Relaxed structures from a DFT study of atomic H adsorbed on Ni-terminated δ-Ni2Si(100) (axes b < a < c) precovered with 1.9 (EtCp) per nm²

They can include metastable forms and reference structures, such as a clean host or a free molecule. Learned potentials proposed many of the starting structures, and made any amorphous part.

A slab (C21H27Ni72Si36), relaxed in rev-vdW-DF2 with the first 48 atoms held:
156
Lattice="13.1821 0 0 -5.6624 11.904 0 0 0 27.5" pbc="T T F"
Ni -0.02 1.707 6
Ni 10.021 3.691 6
Ni 6.881 5.675 6
Ni 3.74 7.659 6
Ni 0.599 9.643 6
Ni -2.542 11.627 6
Ni 4.464 1.849 6.646
Ni 1.323 3.833 6.646
Ni -1.818 5.817 6.646
Ni 8.223 7.801 6.646
Ni 5.083 9.785 6.646
Ni 1.942 11.769 6.646
Si 8.826 1.8 6.872
Si 5.686 3.784 6.872
Si 2.545 5.768 6.872
Si -0.596 7.752 6.872
Si -3.737 9.736 6.872
Si 6.305 11.72 6.872
Si 2.235 1.8 7.232
Si -0.905 3.784 7.232
Si 9.136 5.768 7.232
Si 5.995 7.752 7.232
Si 2.854 9.736 7.232
Si -0.286 11.72 7.232
Ni 11.055 1.849 7.459
Ni 7.914 3.833 7.459
Ni 4.773 5.817 7.459
Ni 1.632 7.801 7.459
Ni -1.508 9.785 7.459
Ni -4.649 11.769 7.459
Ni 6.571 1.707 8.104
Ni 3.43 3.691 8.104
Ni 0.289 5.675 8.104
Ni -2.851 7.659 8.104
Ni 7.19 9.643 8.104
Ni 4.049 11.627 8.104
Ni 3.47 0.277 8.508
Ni 0.33 2.261 8.508
Ni 10.371 4.245 8.508
Ni 7.23 6.229 8.508
Ni 4.09 8.213 8.508
Ni 0.949 10.197 8.508
Ni 12.169 0.135 9.154
Ni 9.028 2.119 9.154
Ni 5.887 4.103 9.154
Ni 2.747 6.087 9.154
Ni -0.394 8.071 9.154
Ni -3.535 10.055 9.154
Si 7.802 0.176 9.262
Si 4.667 2.171 9.343
Si 1.519 4.145 9.264
Si 8.421 8.112 9.265
Si -1.615 6.139 9.354
Si 5.286 10.107 9.35
Si 1.187 0.154 9.78
Si 11.24 2.13 9.781
Si 8.089 4.122 9.78
Si 4.96 6.099 9.78
Si 1.806 8.089 9.781
Si -1.323 10.065 9.781
Ni 5.554 0.113 9.884
Ni 2.428 2.089 9.886
Ni -0.728 4.081 9.891
Ni 9.329 6.056 9.892
Ni 6.174 8.05 9.89
Ni 3.047 10.024 9.888
Ni 10.069 0.212 10.577
Ni 6.861 2.241 10.573
Ni 3.79 4.182 10.574
Ni 0.576 6.209 10.579
Ni -2.49 8.147 10.579
Ni 7.476 10.179 10.577
Ni 0.014 1.764 11.059
Ni 10.053 3.741 11.06
Ni 6.918 5.733 11.059
Ni 3.771 7.708 11.059
Ni 0.633 9.696 11.059
Ni -2.512 11.675 11.058
Ni 1.315 3.815 11.465
Ni 8.214 7.788 11.469
Ni 1.929 11.751 11.462
Ni 4.464 1.849 11.603
Ni -1.817 5.817 11.62
Ni 5.082 9.786 11.613
Si -3.757 9.706 11.946
Si 8.803 1.764 11.958
Si 2.526 5.733 11.951
Si 2.243 1.811 12.192
Ni 11.064 1.827 12.246
Si -0.894 3.792 12.2
Ni 7.891 3.834 12.244
Ni 4.786 5.796 12.245
Si 9.141 5.784 12.202
Ni 1.608 7.8 12.248
Si 6.006 7.765 12.198
Si 2.856 9.746 12.195
Ni -1.497 9.762 12.248
Si -0.281 11.729 12.189
Ni -4.676 11.772 12.247
Si 5.623 3.681 12.268
Si -0.66 7.646 12.285
Si 6.236 11.617 12.28
Ni 6.673 1.646 13.004
Ni 3.337 3.762 13.008
Ni 0.409 5.609 13.017
Ni -2.954 7.742 13.02
Ni 7.304 9.59 13.014
Ni 3.94 11.697 13.013
H 0.226 1.943 14.491
H 7.019 6.022 14.504
H 0.71 9.919 14.473
C -4.525 9.902 14.649
C 9.252 1.11 14.655
C 7.999 1.908 14.65
C 3.032 5.086 14.65
C 1.778 5.883 14.651
C -3.265 9.114 14.651
H 10.207 1.572 14.904
H 8.013 2.969 14.894
H 3.99 5.548 14.896
H 1.791 6.946 14.886
H -2.308 9.585 14.884
H -4.521 10.968 14.885
C 6.931 1.01 14.981
C 2.67 3.738 14.987
C 0.709 4.989 14.992
C -3.612 7.765 14.999
C 7.597 8.997 14.992
C 3.23 11.665 14.988
C 1.808 11.6 15.146
C 1.25 3.674 15.155
C 8.15 7.688 15.162
H 5.943 1.3 15.348
H 3.35 2.968 15.359
H -0.271 5.294 15.366
H -2.915 7.013 15.374
H 6.611 9.282 15.368
C 1.01 10.383 15.444
H 3.918 10.903 15.358
C 0.482 2.438 15.458
C 7.365 6.464 15.469
H -1.516 3.287 15.678
H 8.988 5.02 15.673
H 2.629 8.955 15.761
H 0.062 10.68 15.927
H 1.14 1.722 15.982
H 6.441 6.751 16.001
C -0.807 2.667 16.249
C 8.13 5.396 16.252
C 1.737 9.332 16.285
H 11.881 1.709 16.469
H 7.478 4.54 16.479
H 1.079 8.475 16.488
H -0.606 3.173 17.205
H 8.511 5.793 17.205
H 2.062 9.748 17.25

A slab (C21H27Ni72Si36), relaxed in rev-vdW-DF2 with the first 48 atoms held:
156
Lattice="13.1821 0 0 -5.6624 11.904 0 0 0 27.5" pbc="T T F"
Ni -0.02 1.707 6
Ni 10.021 3.691 6
Ni 6.881 5.675 6
Ni 3.74 7.659 6
Ni 0.599 9.643 6
Ni -2.542 11.627 6
Ni 4.464 1.849 6.646
Ni 1.323 3.833 6.646
Ni -1.818 5.817 6.646
Ni 8.223 7.801 6.646
Ni 5.083 9.785 6.646
Ni 1.942 11.769 6.646
Si 8.826 1.8 6.872
Si 5.686 3.784 6.872
Si 2.545 5.768 6.872
Si -0.596 7.752 6.872
Si -3.737 9.736 6.872
Si 6.305 11.72 6.872
Si 2.235 1.8 7.232
Si -0.905 3.784 7.232
Si 9.136 5.768 7.232
Si 5.995 7.752 7.232
Si 2.854 9.736 7.232
Si -0.286 11.72 7.232
Ni 11.055 1.849 7.459
Ni 7.914 3.833 7.459
Ni 4.773 5.817 7.459
Ni 1.632 7.801 7.459
Ni -1.508 9.785 7.459
Ni -4.649 11.769 7.459
Ni 6.571 1.707 8.104
Ni 3.43 3.691 8.104
Ni 0.289 5.675 8.104
Ni -2.851 7.659 8.104
Ni 7.19 9.643 8.104
Ni 4.049 11.627 8.104
Ni 3.47 0.277 8.508
Ni 0.33 2.261 8.508
Ni 10.371 4.245 8.508
Ni 7.23 6.229 8.508
Ni 4.09 8.213 8.508
Ni 0.949 10.197 8.508
Ni 12.169 0.135 9.154
Ni 9.028 2.119 9.154
Ni 5.887 4.103 9.154
Ni 2.747 6.087 9.154
Ni -0.394 8.071 9.154
Ni -3.535 10.055 9.154
Si 7.801 0.177 9.266
Si 1.52 4.144 9.264
Si -1.615 6.139 9.343
Si 8.42 8.113 9.262
Si 5.286 10.107 9.35
Si 4.667 2.171 9.355
Si 1.188 0.153 9.781
Si 11.242 2.13 9.78
Si 8.087 4.122 9.781
Si 4.958 6.098 9.781
Si 1.807 8.091 9.78
Si -1.322 10.068 9.78
Ni 5.554 0.114 9.893
Ni 2.428 2.088 9.892
Ni -0.727 4.082 9.886
Ni 9.328 6.056 9.885
Ni 6.173 8.049 9.889
Ni 3.047 10.025 9.89
Ni 10.074 0.212 10.576
Ni 6.857 2.243 10.579
Ni 3.789 4.18 10.579
Ni 0.578 6.211 10.573
Ni -2.494 8.151 10.572
Ni 7.479 10.177 10.577
Ni 0.016 1.761 11.059
Ni 10.052 3.739 11.058
Ni 6.913 5.728 11.059
Ni 3.771 7.709 11.059
Ni 0.635 9.701 11.06
Ni -2.51 11.678 11.06
Ni 1.31 3.818 11.466
Ni 8.212 7.781 11.463
Ni 1.934 11.755 11.469
Ni 4.463 1.85 11.621
Ni -1.818 5.818 11.602
Ni 5.085 9.785 11.613
Si 8.809 1.769 11.943
Si 2.522 5.736 11.949
Si -3.759 9.699 11.956
Si 2.237 1.814 12.2
Ni 11.068 1.827 12.248
Si -0.899 3.796 12.193
Ni 7.889 3.833 12.249
Ni 4.782 5.795 12.248
Si 9.142 5.777 12.189
Ni 1.609 7.804 12.247
Si 6.004 7.758 12.195
Ni -1.498 9.766 12.245
Si 2.862 9.752 12.199
Si -0.273 11.731 12.203
Ni -4.672 11.768 12.247
Si 5.618 3.681 12.283
Si -0.661 7.652 12.265
Si 6.243 11.615 12.277
Ni 6.691 1.651 13.019
Ni 3.319 3.771 13.017
Ni 0.392 5.622 13.006
Ni -2.949 7.725 13.003
Ni 7.3 9.575 13.013
Ni 3.953 11.707 13.012
H 0.078 2.046 14.494
H 7.093 5.894 14.477
H 0.875 9.917 14.516
C 9.324 1.167 14.644
C 8.071 1.968 14.646
C 2.981 5.132 14.647
C 1.723 5.923 14.646
C -3.279 9.038 14.646
C -4.536 9.829 14.652
H 10.285 1.629 14.877
H 8.087 3.035 14.876
H 3.935 5.601 14.881
H 1.73 6.988 14.89
H -2.325 9.505 14.89
H -4.527 10.89 14.899
C 7.003 1.077 15
C 2.633 3.784 14.992
C 0.662 5.019 14.987
C -3.632 7.688 14.979
C 7.582 8.927 14.988
C 3.299 11.727 14.992
C 8.131 7.614 15.147
C 1.212 3.708 15.156
C 1.88 11.666 15.166
H -2.947 6.92 15.348
H 6.025 1.386 15.376
H 3.329 3.03 15.367
H -0.326 5.303 15.359
C 7.373 6.372 15.447
H 6.599 9.224 15.359
H 3.98 10.96 15.37
C 0.425 2.485 15.46
C 1.112 10.431 15.478
H -0.894 11.272 15.648
H 2.048 1.042 15.662
H 5.386 7.223 15.739
H 8.044 5.649 15.941
H -0.498 2.772 15.994
H 1.764 9.729 16.026
C 1.188 1.414 16.241
C -0.191 10.668 16.243
C 6.105 6.584 16.275
H 0.536 0.557 16.461
H 5.611 5.623 16.481
H -0.683 9.713 16.475
H 1.566 1.807 17.196
H 6.332 7.063 17.238
H -0.009 11.195 17.192

A slab (C21H27Ni72Si36), relaxed in rev-vdW-DF2 with the first 48 atoms held:
156
Lattice="13.1821 0 0 -5.6624 11.904 0 0 0 27.5" pbc="T T F"
Ni -0.02 1.707 6
Ni 10.021 3.691 6
Ni 6.881 5.675 6
Ni 3.74 7.659 6
Ni 0.599 9.643 6
Ni -2.542 11.627 6
Ni 4.464 1.849 6.646
Ni 1.323 3.833 6.646
Ni -1.818 5.817 6.646
Ni 8.223 7.801 6.646
Ni 5.083 9.785 6.646
Ni 1.942 11.769 6.646
Si 8.826 1.8 6.872
Si 5.686 3.784 6.872
Si 2.545 5.768 6.872
Si -0.596 7.752 6.872
Si -3.737 9.736 6.872
Si 6.305 11.72 6.872
Si 2.235 1.8 7.232
Si -0.905 3.784 7.232
Si 9.136 5.768 7.232
Si 5.995 7.752 7.232
Si 2.854 9.736 7.232
Si -0.286 11.72 7.232
Ni 11.055 1.849 7.459
Ni 7.914 3.833 7.459
Ni 4.773 5.817 7.459
Ni 1.632 7.801 7.459
Ni -1.508 9.785 7.459
Ni -4.649 11.769 7.459
Ni 6.571 1.707 8.104
Ni 3.43 3.691 8.104
Ni 0.289 5.675 8.104
Ni -2.851 7.659 8.104
Ni 7.19 9.643 8.104
Ni 4.049 11.627 8.104
Ni 3.47 0.277 8.508
Ni 0.33 2.261 8.508
Ni 10.371 4.245 8.508
Ni 7.23 6.229 8.508
Ni 4.09 8.213 8.508
Ni 0.949 10.197 8.508
Ni 12.169 0.135 9.154
Ni 9.028 2.119 9.154
Ni 5.887 4.103 9.154
Ni 2.747 6.087 9.154
Ni -0.394 8.071 9.154
Ni -3.535 10.055 9.154
Si 7.801 0.176 9.264
Si 4.667 2.171 9.35
Si 1.52 4.144 9.264
Si -1.615 6.139 9.35
Si 8.42 8.113 9.264
Si 5.286 10.107 9.35
Si 1.187 0.154 9.78
Si 11.241 2.13 9.781
Si 8.088 4.122 9.78
Si 4.959 6.098 9.781
Si 1.806 8.09 9.78
Si -1.322 10.066 9.781
Ni 5.554 0.114 9.889
Ni 2.428 2.088 9.89
Ni -0.727 4.082 9.888
Ni 9.329 6.056 9.89
Ni 6.173 8.05 9.889
Ni 3.047 10.024 9.89
Ni 10.071 0.213 10.577
Ni 6.859 2.243 10.575
Ni 3.79 4.181 10.577
Ni 0.577 6.21 10.576
Ni -2.492 8.149 10.577
Ni 7.478 10.178 10.575
Ni 0.015 1.764 11.059
Ni 10.053 3.741 11.059
Ni 6.915 5.732 11.059
Ni 3.771 7.709 11.059
Ni 0.634 9.7 11.059
Ni -2.51 11.677 11.059
Ni 1.313 3.817 11.466
Ni 8.214 7.785 11.466
Ni 1.933 11.753 11.466
Ni 4.464 1.851 11.613
Ni -1.818 5.819 11.613
Ni 5.083 9.787 11.613
Si -3.757 9.703 11.95
Si 8.806 1.767 11.95
Si 2.525 5.735 11.951
Si 2.24 1.813 12.198
Ni 11.066 1.828 12.247
Si -0.896 3.795 12.195
Ni 7.89 3.835 12.246
Ni 4.785 5.796 12.247
Si 9.141 5.782 12.198
Ni 1.608 7.803 12.246
Si 6.005 7.763 12.195
Si 2.859 9.75 12.198
Ni -1.497 9.764 12.247
Si -0.277 11.731 12.196
Ni -4.673 11.771 12.246
Si 5.621 3.681 12.277
Si -0.661 7.649 12.277
Si 6.24 11.617 12.277
Ni 6.684 1.648 13.01
Ni 3.329 3.767 13.016
Ni 0.403 5.616 13.01
Ni -2.952 7.735 13.016
Ni 7.303 9.585 13.009
Ni 3.948 11.703 13.016
H 0.115 2.018 14.495
H 7.015 5.992 14.496
H 0.733 9.96 14.496
C 8.039 1.936 14.645
C 1.756 5.901 14.647
C -4.523 9.873 14.644
C 9.294 1.14 14.652
C 3.011 5.104 14.654
C -3.269 9.077 14.651
H 10.251 1.606 14.896
H 8.051 3 14.877
H 3.968 5.569 14.9
H 1.768 6.965 14.88
H -2.311 9.542 14.896
H -4.511 10.937 14.876
C 6.972 1.041 14.986
C 2.651 3.757 14.997
C 0.689 5.005 14.987
C -3.628 7.73 14.996
C 7.592 8.978 14.986
C 3.273 11.697 14.996
C 1.23 3.692 15.158
C 8.134 7.664 15.158
C 1.852 11.632 15.158
H 5.987 1.333 15.359
H 3.341 2.997 15.369
H -0.297 5.298 15.359
H -2.938 6.971 15.369
H 6.606 9.27 15.359
H 3.963 10.938 15.369
C 0.432 2.476 15.462
C 7.336 6.448 15.463
C 1.055 10.415 15.463
H 2.049 1.038 15.746
H 8.953 5.01 15.739
H 2.671 8.976 15.737
H -0.507 2.774 15.961
H 6.399 6.747 15.965
H 0.118 10.713 15.966
C 1.169 1.42 16.288
C 8.075 5.391 16.284
C 1.794 9.357 16.283
H 0.511 0.565 16.501
H 7.417 4.536 16.498
H 1.136 8.503 16.497
H 1.513 1.832 17.249
H 8.423 5.801 17.244
H 2.143 9.767 17.243

A slab (C21H27Ni72Si36), relaxed in rev-vdW-DF2 with the first 48 atoms held:
156
Lattice="13.1821 0 0 -5.6624 11.904 0 0 0 27.5" pbc="T T F"
Ni -0.02 1.707 6
Ni 10.021 3.691 6
Ni 6.881 5.675 6
Ni 3.74 7.659 6
Ni 0.599 9.643 6
Ni -2.542 11.627 6
Ni 4.464 1.849 6.646
Ni 1.323 3.833 6.646
Ni -1.818 5.817 6.646
Ni 8.223 7.801 6.646
Ni 5.083 9.785 6.646
Ni 1.942 11.769 6.646
Si 8.826 1.8 6.872
Si 5.686 3.784 6.872
Si 2.545 5.768 6.872
Si -0.596 7.752 6.872
Si -3.737 9.736 6.872
Si 6.305 11.72 6.872
Si 2.235 1.8 7.232
Si -0.905 3.784 7.232
Si 9.136 5.768 7.232
Si 5.995 7.752 7.232
Si 2.854 9.736 7.232
Si -0.286 11.72 7.232
Ni 11.055 1.849 7.459
Ni 7.914 3.833 7.459
Ni 4.773 5.817 7.459
Ni 1.632 7.801 7.459
Ni -1.508 9.785 7.459
Ni -4.649 11.769 7.459
Ni 6.571 1.707 8.104
Ni 3.43 3.691 8.104
Ni 0.289 5.675 8.104
Ni -2.851 7.659 8.104
Ni 7.19 9.643 8.104
Ni 4.049 11.627 8.104
Ni 3.47 0.277 8.508
Ni 0.33 2.261 8.508
Ni 10.371 4.245 8.508
Ni 7.23 6.229 8.508
Ni 4.09 8.213 8.508
Ni 0.949 10.197 8.508
Ni 12.169 0.135 9.154
Ni 9.028 2.119 9.154
Ni 5.887 4.103 9.154
Ni 2.747 6.087 9.154
Ni -0.394 8.071 9.154
Ni -3.535 10.055 9.154
Si 7.799 0.178 9.261
Si 1.519 4.14 9.253
Si -1.619 6.141 9.336
Si 8.422 8.122 9.319
Si 5.287 10.101 9.346
Si 4.67 2.164 9.353
Si -1.317 10.094 9.698
Si 1.201 0.142 9.788
Si 11.236 2.131 9.775
Si 8.095 4.133 9.77
Si 4.963 6.089 9.772
Si 1.805 8.098 9.775
Ni 5.557 0.108 9.912
Ni 2.428 2.082 9.885
Ni -0.726 4.078 9.885
Ni 9.344 6.086 9.927
Ni 6.176 8.044 9.913
Ni 3.04 10.025 9.892
Ni 7.487 10.169 10.543
Ni 10.062 0.214 10.583
Ni 6.85 2.231 10.58
Ni 3.791 4.151 10.58
Ni 0.597 6.181 10.57
Ni -2.455 8.286 10.678
Ni 0.03 1.78 11.04
Ni 6.948 5.762 11.026
Ni 3.789 7.691 11.048
Ni 10.052 3.773 11.064
Ni 0.507 9.682 11.097
Ni -2.491 11.54 11.099
Ni 1.333 3.821 11.449
Ni 8.25 7.792 11.545
Ni 1.925 11.743 11.454
Ni 4.437 1.787 11.614
Ni -1.796 5.839 11.591
Ni 5.03 9.786 11.595
Si 8.815 1.798 11.916
Si 2.568 5.745 11.927
Si -0.631 7.722 12.087
Si -3.763 9.702 12.102
Si 2.228 1.768 12.182
Ni 11.071 1.836 12.206
Si 5.602 3.625 12.223
Si -0.896 3.804 12.185
Ni 7.859 3.844 12.2
Ni 4.823 5.751 12.199
Ni 1.615 7.786 12.19
Si 5.997 7.752 12.231
Si 2.819 9.731 12.192
Si 6.209 11.628 12.239
Si -0.296 11.683 12.216
Ni -4.702 11.766 12.22
Si 9.15 5.77 12.254
Ni -1.501 9.789 12.773
Ni 7.172 9.6 12.882
Ni 6.694 1.563 13.004
Ni 3.266 3.716 12.998
Ni 0.444 5.561 12.994
Ni 3.866 11.702 13.004
Ni -2.902 7.639 13.064
H 10.206 3.424 14.522
H 3.502 7.636 14.552
H -4.366 11.383 14.629
C 7.095 0.435 14.722
C 2.03 3.571 14.694
C 0.816 4.427 14.703
C -1.067 8.938 14.706
C 2.703 11.571 14.729
H 0.021 8.899 14.773
H 7.221 9.359 14.793
C -1.945 7.777 14.888
C -1.864 10.11 14.902
C 9.416 0.605 14.992
C 7.431 1.803 15
H 1.971 2.521 14.983
H -0.143 4.019 15.029
C 3.146 4.423 14.993
C 1.254 5.764 14.976
H 5.486 6.158 15.024
H 2.723 10.527 15.047
H 0.505 11.869 15.046
C 8.848 1.912 15.134
H 8.077 4.646 15.068
C 2.679 5.764 15.129
H -1.596 6.775 15.133
H -1.494 11.124 15.053
C -3.256 8.281 15.169
C -3.202 9.705 15.201
H 10.428 0.353 15.317
H 6.727 2.574 15.316
H 4.13 4.083 15.319
H 0.624 6.584 15.325
C 9.625 3.154 15.429
C 3.506 6.97 15.44
H 9.072 7.678 15.473
C -4.314 10.655 15.476
C 7.501 10.013 15.664
C 4.951 6.674 15.839
H 6.711 10.766 15.78
C 8.785 4.354 15.862
H 5.492 7.608 16.048
H 9.429 5.222 16.065
H 10.384 2.92 16.199
H 3 7.548 16.236
H -4.059 11.265 16.364
H 7.476 9.34 16.536
H 5.001 6.04 16.738
H 8.209 4.137 16.775

A slab (C21H28Ni72Si36), relaxed in rev-vdW-DF2 with the first 48 atoms held:
157
Lattice="13.1821 0 0 -5.6624 11.904 0 0 0 25" pbc="T T F"
Ni -0.02 1.707 6
Ni 10.021 3.691 6
Ni 6.881 5.675 6
Ni 3.74 7.659 6
Ni 0.599 9.643 6
Ni -2.542 11.627 6
Ni 4.464 1.849 6.646
Ni 1.323 3.833 6.646
Ni -1.818 5.817 6.646
Ni 8.223 7.801 6.646
Ni 5.083 9.785 6.646
Ni 1.942 11.769 6.646
Si 8.826 1.8 6.872
Si 5.686 3.784 6.872
Si 2.545 5.768 6.872
Si -0.596 7.752 6.872
Si -3.737 9.736 6.872
Si 6.305 11.72 6.872
Si 2.235 1.8 7.232
Si -0.905 3.784 7.232
Si 9.136 5.768 7.232
Si 5.995 7.752 7.232
Si 2.854 9.736 7.232
Si -0.286 11.72 7.232
Ni 11.055 1.849 7.459
Ni 7.914 3.833 7.459
Ni 4.773 5.817 7.459
Ni 1.632 7.801 7.459
Ni -1.508 9.785 7.459
Ni -4.649 11.769 7.459
Ni 6.571 1.707 8.104
Ni 3.43 3.691 8.104
Ni 0.289 5.675 8.104
Ni -2.851 7.659 8.104
Ni 7.19 9.643 8.104
Ni 4.049 11.627 8.104
Ni 3.47 0.277 8.508
Ni 0.33 2.261 8.508
Ni 10.371 4.245 8.508
Ni 7.23 6.229 8.508
Ni 4.09 8.213 8.508
Ni 0.949 10.197 8.508
Ni 12.169 0.135 9.154
Ni 9.028 2.119 9.154
Ni 5.887 4.103 9.154
Ni 2.747 6.087 9.154
Ni -0.394 8.071 9.154
Ni -3.535 10.055 9.154
Si 4.661 2.162 9.268
Si -1.621 6.132 9.265
Si 5.274 10.097 9.286
Si 7.811 0.181 9.366
Si 1.529 4.16 9.353
Si 8.428 8.123 9.355
Si 1.198 0.147 9.781
Si 11.232 2.147 9.779
Si 8.098 4.111 9.784
Si 4.951 6.1 9.779
Si 1.818 8.082 9.779
Si -1.339 10.073 9.778
Ni 5.567 0.108 9.887
Ni 2.413 2.098 9.884
Ni -0.705 4.087 9.887
Ni 9.312 6.065 9.888
Ni 6.192 8.04 9.891
Ni 3.028 10.026 9.926
Ni 10.004 0.266 10.572
Ni 6.936 2.185 10.583
Ni 3.718 4.22 10.577
Ni 0.673 6.19 10.613
Ni -2.565 8.19 10.582
Ni 7.538 10.137 10.576
Ni 3.793 7.713 11.003
Ni 0.618 9.702 11.012
Ni 0.01 1.76 11.056
Ni 10.061 3.753 11.056
Ni 6.914 5.727 11.062
Ni -2.507 11.686 11.055
Ni 4.453 1.829 11.47
Ni -1.822 5.81 11.465
Ni 5.071 9.759 11.501
Ni 1.32 3.84 11.614
Ni 8.22 7.804 11.62
Ni 1.944 11.764 11.641
Si 6.286 11.693 11.946
Si 5.664 3.751 11.965
Si -0.61 7.72 11.987
Si 2.243 1.816 12.188
Ni 11.03 1.856 12.246
Si -0.905 3.802 12.193
Ni 7.929 3.811 12.243
Ni 4.743 5.822 12.238
Si 9.151 5.78 12.194
Si 5.993 7.77 12.209
Ni -1.53 9.785 12.238
Si -0.272 11.721 12.2
Ni -4.635 11.753 12.247
Si 8.76 1.697 12.296
Si 2.475 5.668 12.296
Ni 1.657 7.793 12.268
Si -3.793 9.633 12.273
Si 2.881 9.77 12.258
Ni 6.459 1.787 13.02
Ni 3.53 3.637 13.011
Ni 0.176 5.742 13.043
Ni -2.736 7.596 13.025
Ni 7.118 9.734 13.017
Ni 4.185 11.585 13.027
H 2.243 8.773 13.445
H 3.213 0 14.461
H 10.043 3.946 14.476
H 4.115 7.912 14.615
C 6.837 11.171 14.615
C 5.533 11.893 14.635
C 6.097 3.089 14.668
C 4.846 3.89 14.664
C -0.184 6.981 14.722
C -1.415 7.81 14.703
H -5.41 11.698 14.814
H 11.154 1.049 14.893
H 7.052 3.548 14.92
H 4.859 4.951 14.91
H -1.382 8.871 14.945
C 5.734 1.74 14.994
C 3.775 2.992 14.986
C -0.589 5.638 15.014
C -2.515 6.942 15.004
H 0.781 7.409 14.993
C 6.575 9.816 15.013
C 4.531 10.929 14.997
C 4.312 1.675 15.146
C -2.013 5.61 15.156
C 5.169 9.658 15.196
C 3.509 0.459 15.434
H 6.421 0.974 15.358
H 2.786 3.282 15.351
C 10.363 4.396 15.447
H 0.062 4.839 15.376
H 9.686 7.267 15.357
H 7.324 9.115 15.384
H 3.54 11.161 15.394
C 4.481 8.387 15.553
H 6.19 7.035 15.655
H 8.409 5.312 15.781
H -0.545 10.924 15.751
H 2.56 0.757 15.914
H 11.009 3.636 15.92
H 3.571 8.616 16.135
C 9.123 4.656 16.304
C 5.362 7.38 16.296
C -1.435 11.307 16.275
H 8.605 3.715 16.537
H -2.099 10.453 16.475
H 4.779 6.497 16.591
H 5.796 7.82 17.206
H -1.109 11.718 17.242
H 9.391 5.14 17.256

A slab (C21H28Ni72Si36), relaxed in rev-vdW-DF2 with the first 48 atoms held:
157
Lattice="13.1821 0 0 -5.6624 11.904 0 0 0 25" pbc="T T F"
Ni -0.02 1.707 6
Ni 10.021 3.691 6
Ni 6.881 5.675 6
Ni 3.74 7.659 6
Ni 0.599 9.643 6
Ni -2.542 11.627 6
Ni 4.464 1.849 6.646
Ni 1.323 3.833 6.646
Ni -1.818 5.817 6.646
Ni 8.223 7.801 6.646
Ni 5.083 9.785 6.646
Ni 1.942 11.769 6.646
Si 8.826 1.8 6.872
Si 5.686 3.784 6.872
Si 2.545 5.768 6.872
Si -0.596 7.752 6.872
Si -3.737 9.736 6.872
Si 6.305 11.72 6.872
Si 2.235 1.8 7.232
Si -0.905 3.784 7.232
Si 9.136 5.768 7.232
Si 5.995 7.752 7.232
Si 2.854 9.736 7.232
Si -0.286 11.72 7.232
Ni 11.055 1.849 7.459
Ni 7.914 3.833 7.459
Ni 4.773 5.817 7.459
Ni 1.632 7.801 7.459
Ni -1.508 9.785 7.459
Ni -4.649 11.769 7.459
Ni 6.571 1.707 8.104
Ni 3.43 3.691 8.104
Ni 0.289 5.675 8.104
Ni -2.851 7.659 8.104
Ni 7.19 9.643 8.104
Ni 4.049 11.627 8.104
Ni 3.47 0.277 8.508
Ni 0.33 2.261 8.508
Ni 10.371 4.245 8.508
Ni 7.23 6.229 8.508
Ni 4.09 8.213 8.508
Ni 0.949 10.197 8.508
Ni 12.169 0.135 9.154
Ni 9.028 2.119 9.154
Ni 5.887 4.103 9.154
Ni 2.747 6.087 9.154
Ni -0.394 8.071 9.154
Ni -3.535 10.055 9.154
Si 4.661 2.17 9.322
Si -1.622 6.133 9.26
Si 5.273 10.093 9.274
Si 7.805 0.186 9.352
Si 1.529 4.154 9.358
Si 8.431 8.117 9.354
Si 8.105 4.138 9.7
Si 1.2 0.138 9.773
Si 11.232 2.154 9.775
Si 4.964 6.088 9.786
Si 1.814 8.085 9.773
Si -1.333 10.085 9.768
Ni 5.582 0.138 9.927
Ni 2.414 2.092 9.914
Ni -0.711 4.087 9.896
Ni 9.316 6.059 9.909
Ni 6.191 8.036 9.882
Ni 3.028 10.024 9.917
Ni 3.728 4.209 10.543
Ni 10.025 0.235 10.569
Ni 0.669 6.196 10.621
Ni -2.574 8.181 10.583
Ni 7.534 10.106 10.582
Ni 6.971 2.318 10.678
Ni 0.03 1.744 11.049
Ni 3.806 7.725 10.983
Ni 0.616 9.727 11.016
Ni -2.475 11.717 11.024
Ni 9.932 3.734 11.097
Ni 6.933 5.586 11.097
Ni -1.827 5.803 11.454
Ni 5.082 9.759 11.481
Ni 4.492 1.835 11.551
Ni 1.27 3.84 11.608
Ni 8.188 7.738 11.615
Ni 1.957 11.783 11.618
Si -0.601 7.757 11.945
Si 6.327 11.701 11.932
Si 8.793 1.77 12.1
Si 5.662 3.747 12.105
Si 2.237 1.802 12.232
Ni 11.04 1.841 12.193
Si -0.943 3.791 12.198
Si 9.13 5.733 12.21
Ni 4.716 5.81 12.208
Si 5.977 7.717 12.182
Ni 1.664 7.798 12.243
Si -3.822 9.575 12.22
Ni -1.565 9.795 12.196
Si 2.868 9.776 12.236
Ni -4.6 11.705 12.195
Si 2.446 5.676 12.275
Si -0.268 11.712 12.258
Ni 7.924 3.84 12.773
Ni 3.416 3.647 12.887
Ni 0.094 5.755 13.037
Ni -2.739 7.513 13.008
Ni 7.032 9.671 13.002
Ni 4.21 11.53 13.001
Ni 6.521 1.694 13.072
H 2.282 8.726 13.428
H -0.233 1.703 14.556
H 5.03 5.447 14.642
H 0.601 9.463 14.631
C 8.345 3.029 14.711
C -1.079 5.621 14.743
C -2.38 6.339 14.714
C 5.808 9.546 14.698
C 4.593 10.406 14.705
H 9.432 2.996 14.784
H 3.448 3.415 14.804
C 7.475 1.86 14.894
C 7.537 4.193 14.91
H 1.747 0.226 15.033
H 7.895 5.213 15.045
H 9.886 5.826 15.003
C -0.076 6.601 15.034
C -2.109 7.713 15.02
H 5.745 8.498 14.995
H 3.638 9.999 15.045
C 6.924 10.396 14.997
C 5.036 11.742 14.979
H 7.833 0.862 15.142
H -1.027 4.58 15.069
H -1.595 10.578 15.11
C 6.459 11.739 15.133
C 6.162 2.353 15.179
C 6.205 3.777 15.213
C -0.7 7.88 15.181
H 10.07 0.661 15.325
H -2.852 8.446 15.338
H 7.909 10.056 15.322
C -0.232 1.039 15.445
H 0.945 6.391 15.359
H 5.312 1.743 15.484
C 5.087 4.72 15.488
C 0.006 9.155 15.513
C 3.724 4.068 15.676
C 1.211 0.741 15.847
H 2.928 4.815 15.793
C -0.906 10.309 15.928
H 1.753 1.674 16.058
H -0.74 1.619 16.239
H -0.309 11.203 16.164
H 0.751 8.95 16.304
H 5.337 5.331 16.377
H 3.705 3.394 16.547
H 1.259 0.107 16.746
H -1.505 10.056 16.816
